Relaxed structures: RbCrSnSe4

In RbCrSnSe4, one Sn atom in 4 was replaced by Ga, In or Bi. All runs used one cell of 28 atoms, in which the atoms and the lattice relaxed.

Ga substituting for Sn in RbCrSnSe4 (Pm), 1 in 4, spin-polarized, relaxed in r2SCAN:
28
Lattice="-4.2251 0 -8.2716 6.4925 7.5769 -0.0017 6.4925 -7.5769 -0.0017" pbc="T T T"
Se 4.572 -3.849 -5.68
Se 4.616 -0.005 -5.688
Se -1.921 0.06 -5.678
Se 4.616 3.794 -5.688
Se 1.153 -1.893 -5.63
Se 7.646 -1.895 -5.631
Se 1.151 1.894 -5.633
Se 7.737 1.894 -5.581
Ga 3.424 -5.683 -4.192
Cr 6.644 -3.803 -4.202
Sn 3.414 -1.946 -4.185
Cr 0.151 0.014 -4.2
Cr 6.708 0.016 -4.195
Sn 3.412 1.894 -4.183
Cr 6.708 3.772 -4.195
Sn 3.414 5.734 -4.185
Se 5.595 -5.683 -2.812
Se 5.687 -1.893 -2.772
Se 5.689 1.894 -2.768
Se 5.687 5.681 -2.772
Se 2.272 -3.858 -2.695
Se 2.227 -0.009 -2.681
Se 8.764 0.069 -2.697
Se 2.227 3.798 -2.681
Rb 6.408 -3.817 -0.023
Rb 6.505 -0.013 -0.022
Rb 12.9 0.029 -0.025
Rb 6.505 3.801 -0.022

Ga substituting for Sn in RbCrSnSe4 (Pm), 1 in 4, spin-polarized, relaxed in PBEsol:
28
Lattice="-4.1732 0 -8.1257 6.4493 7.4892 -0.0202 6.4493 -7.4892 -0.0202" pbc="T T T"
Se 4.59 -3.823 -5.612
Se 7.565 -1.881 -5.565
Se 4.655 -0.005 -5.628
Se -1.859 0.078 -5.592
Se 4.655 3.749 -5.628
Se 1.115 -1.864 -5.545
Se 1.112 1.872 -5.539
Se 7.663 1.872 -5.534
Cr 6.694 0.021 -4.157
Cr 6.694 3.724 -4.157
Ga 3.422 -5.617 -4.139
Cr 6.599 -3.756 -4.147
Sn 3.404 -1.908 -4.129
Cr 0.15 0.012 -4.126
Sn 3.4 1.872 -4.123
Sn 3.404 5.652 -4.129
Se 5.602 -5.617 -2.775
Se 2.229 -3.837 -2.654
Se 5.704 -1.86 -2.75
Se 8.678 0.093 -2.674
Se 5.709 1.872 -2.749
Se 5.704 5.605 -2.75
Se 2.162 -0.012 -2.628
Se 2.162 3.757 -2.628
Rb 6.357 -3.763 -0.027
Rb 6.466 -0.006 -0.02
Rb 12.806 0.018 -0.047
Rb 6.466 3.75 -0.02

Ga substituting for Sn in RbCrSnSe4 (Pm), 1 in 4, spin-polarized, relaxed in r2SCAN+rVV10:
28
Lattice="-4.1961 0 -8.171 6.456 7.5333 -0.0057 6.456 -7.5333 -0.0057" pbc="T T T"
Se 4.553 -3.828 -5.643
Se 1.14 -1.881 -5.58
Se 7.596 -1.886 -5.585
Se 4.6 -0.005 -5.649
Se -1.903 0.061 -5.638
Se 1.14 1.883 -5.584
Se 4.6 3.771 -5.649
Se 7.691 1.883 -5.532
Cr 6.608 -3.781 -4.154
Ga 3.406 -5.65 -4.148
Sn 3.396 -1.935 -4.143
Cr 0.152 0.014 -4.148
Cr 6.673 0.016 -4.145
Sn 3.395 1.883 -4.14
Cr 6.673 3.751 -4.145
Sn 3.396 5.701 -4.143
Se 5.562 -5.65 -2.768
Se 5.654 -1.881 -2.727
Se 5.656 1.883 -2.72
Se 5.654 5.647 -2.727
Se 2.269 -3.837 -2.641
Se 2.222 -0.01 -2.628
Se 8.725 0.07 -2.647
Se 2.222 3.777 -2.628
Rb 6.372 -3.796 -0.024
Rb 6.469 -0.013 -0.022
Rb 12.828 0.03 -0.029
Rb 6.469 3.78 -0.022

In substituting for Sn in RbCrSnSe4 (Pm), 1 in 4, spin-polarized, relaxed in r2SCAN:
28
Lattice="-4.2482 0 -8.2592 6.5414 7.6416 -0.0085 6.5414 -7.6416 -0.0085" pbc="T T T"
Se 4.67 -3.788 -5.717
Se -1.871 -0.033 -5.709
Se 4.635 -0.004 -5.688
Se 4.635 3.825 -5.688
Se 1.177 -1.92 -5.619
Se 7.719 -1.901 -5.627
Se 1.169 1.91 -5.623
Se 7.67 1.91 -5.643
In 3.449 -5.731 -4.183
Cr 6.727 -3.824 -4.203
Sn 3.448 -1.942 -4.183
Cr 0.186 0.004 -4.195
Cr 6.738 0.006 -4.205
Sn 3.446 1.91 -4.186
Cr 6.738 3.815 -4.205
Sn 3.448 5.763 -4.183
Se 5.769 -5.731 -2.773
Se 5.729 -1.919 -2.782
Se 5.737 1.91 -2.78
Se 5.729 5.74 -2.782
Se 2.235 -3.796 -2.66
Se 2.27 -0.006 -2.686
Se 8.777 -0.024 -2.669
Se 2.27 3.827 -2.686
Rb 6.508 -3.838 -0.015
Rb 6.482 -0.012 -0.023
Rb 13.05 0.017 -0.024
Rb 6.482 3.832 -0.023

In substituting for Sn in RbCrSnSe4 (Pm), 1 in 4, spin-polarized, relaxed in PBEsol:
28
Lattice="-4.193 0 -8.1143 6.4968 7.5492 -0.0292 6.4968 -7.5492 -0.0292" pbc="T T T"
Rb 8.772 0.002 -8.161
Rb 2.275 -3.777 -8.132
Rb 2.246 0.002 -8.138
Rb 2.246 3.773 -8.138
Se 4.688 -3.748 -5.651
Se 7.645 -1.888 -5.567
Se -1.809 -0.027 -5.622
Se 4.674 -0.005 -5.634
Se 7.583 1.887 -5.606
Se 4.674 3.78 -5.634
Se 1.148 -1.887 -5.538
Se 1.122 1.887 -5.526
Cr 6.727 0.013 -4.183
Cr 6.727 3.762 -4.183
In 3.443 -5.662 -4.125
Cr 6.678 -3.778 -4.146
Sn 3.438 -1.902 -4.127
Cr 0.181 0.003 -4.117
Sn 3.434 1.887 -4.128
Sn 3.438 5.677 -4.127
Se 5.744 -1.881 -2.763
Se 5.766 1.887 -2.773
Se 5.744 5.656 -2.763
Se 5.782 -5.662 -2.734
Se 2.191 -3.759 -2.618
Se 2.204 -0.007 -2.632
Se 8.687 -0.016 -2.648
Se 2.204 3.782 -2.632

In substituting for Sn in RbCrSnSe4 (Pm), 1 in 4, spin-polarized, relaxed in r2SCAN+rVV10:
28
Lattice="-4.2166 0 -8.1543 6.5061 7.5932 -0.0153 6.5061 -7.5932 -0.0153" pbc="T T T"
Se 4.656 -3.764 -5.683
Se -1.85 -0.032 -5.667
Se 1.167 -1.908 -5.567
Se 7.673 -1.888 -5.582
Se 4.619 -0.004 -5.649
Se 1.158 1.898 -5.571
Se 7.626 1.898 -5.601
Se 4.619 3.801 -5.649
Cr 6.695 -3.8 -4.155
Cr 6.706 0.006 -4.156
Cr 6.706 3.79 -4.156
In 3.434 -5.695 -4.148
Sn 3.433 -1.931 -4.141
Cr 0.189 0.004 -4.14
Sn 3.431 1.898 -4.142
Sn 3.433 5.728 -4.141
Se 5.735 -5.695 -2.729
Se 5.7 -1.907 -2.736
Se 5.708 1.898 -2.734
Se 5.7 5.704 -2.736
Se 2.235 -3.774 -2.605
Se 2.268 -0.007 -2.631
Se 8.741 -0.022 -2.621
Se 2.268 3.803 -2.631
Rb 6.475 -3.813 -0.019
Rb 6.448 -0.012 -0.025
Rb 12.981 0.017 -0.035
Rb 6.448 3.808 -0.025

Bi substituting for Sn in RbCrSnSe4 (Pm), 1 in 4, spin-polarized, relaxed in r2SCAN:
28
Lattice="-4.2615 0 -8.2075 6.5892 7.7345 -0.0227 6.5892 -7.7345 -0.0227" pbc="T T T"
Se 4.751 -3.781 -5.715
Se -1.838 -0.086 -5.693
Se 4.669 0.001 -5.672
Se 4.669 3.866 -5.672
Se 1.202 -1.95 -5.585
Se 7.791 -1.918 -5.607
Se 1.194 1.934 -5.601
Se 7.659 1.934 -5.622
Bi 3.481 -5.801 -4.153
Cr 6.804 -3.863 -4.215
Sn 3.485 -1.923 -4.173
Cr 0.215 -0.004 -4.193
Cr 6.78 -0.004 -4.187
Sn 3.484 1.934 -4.176
Cr 6.78 3.871 -4.187
Sn 3.485 5.79 -4.173
Se 5.934 -5.801 -2.786
Se 5.781 -1.949 -2.792
Se 5.784 1.934 -2.78
Se 5.781 5.816 -2.792
Se 8.805 -0.096 -2.65
Se 2.305 0.002 -2.681
Se 2.305 3.865 -2.681
Se 2.215 -3.772 -2.627
Rb 6.588 -3.857 -0.022
Rb 6.469 -0.005 -0.028
Rb 6.469 3.873 -0.028
Rb 6.588 7.724 -0.022

Bi substituting for Sn in RbCrSnSe4 (Pm), 1 in 4, spin-polarized, relaxed in PBEsol:
28
Lattice="-4.2171 0 -8.0699 6.5432 7.6488 -0.0341 6.5432 -7.6488 -0.0341" pbc="T T T"
Rb 2.324 -3.818 -8.088
Rb 2.206 -0.007 -8.095
Rb 8.867 -0.007 -8.123
Rb 2.206 3.831 -8.095
Se 4.76 -3.745 -5.651
Se -1.783 -0.08 -5.616
Se 4.68 -0.002 -5.606
Se 4.68 3.826 -5.606
Se 1.167 -1.93 -5.502
Se 7.711 -1.894 -5.536
Se 1.156 1.912 -5.522
Se 7.583 1.912 -5.542
Cr 6.762 -3.822 -4.167
Bi 3.466 -5.737 -4.089
Sn 3.469 -1.908 -4.113
Cr 0.219 -0.002 -4.132
Cr 6.745 -0.001 -4.136
Sn 3.467 1.912 -4.117
Cr 6.745 3.825 -4.136
Sn 3.469 5.732 -4.113
Se 5.94 -5.737 -2.762
Se 5.785 -1.929 -2.763
Se 5.785 5.754 -2.763
Se 5.789 1.912 -2.748
Se 2.167 -3.732 -2.575
Se 8.711 -0.092 -2.609
Se 2.257 -0.002 -2.632
Se 2.257 3.826 -2.632

Bi substituting for Sn in RbCrSnSe4 (Pm), 1 in 4, spin-polarized, relaxed in r2SCAN+rVV10:
28
Lattice="-4.2268 0 -8.0951 6.553 7.6903 -0.0315 6.553 -7.6903 -0.0315" pbc="T T T"
Rb 8.872 -0.008 -8.154
Rb 2.319 -3.837 -8.122
Se 4.738 -3.76 -5.677
Se 7.745 -1.905 -5.561
Se -1.815 -0.085 -5.646
Se 4.653 0.001 -5.632
Se 7.613 1.923 -5.579
Se 4.653 3.844 -5.632
Se 1.192 -1.94 -5.53
Se 1.184 1.923 -5.545
Cr 6.773 -3.84 -4.167
Bi 3.467 -5.768 -4.112
Sn 3.471 -1.913 -4.128
Cr 0.22 -0.005 -4.135
Cr 6.748 -0.003 -4.139
Sn 3.47 1.923 -4.13
Cr 6.748 3.849 -4.139
Sn 3.471 5.759 -4.128
Se 5.902 -5.768 -2.742
Se 5.754 -1.939 -2.747
Se 5.758 1.923 -2.735
Se 5.754 5.784 -2.747
Se 2.218 -3.753 -2.571
Se 8.771 -0.092 -2.602
Se 2.306 0.001 -2.623
Se 2.306 3.844 -2.623
Rb 6.435 -0.006 -0.032
Rb 6.435 3.851 -0.032
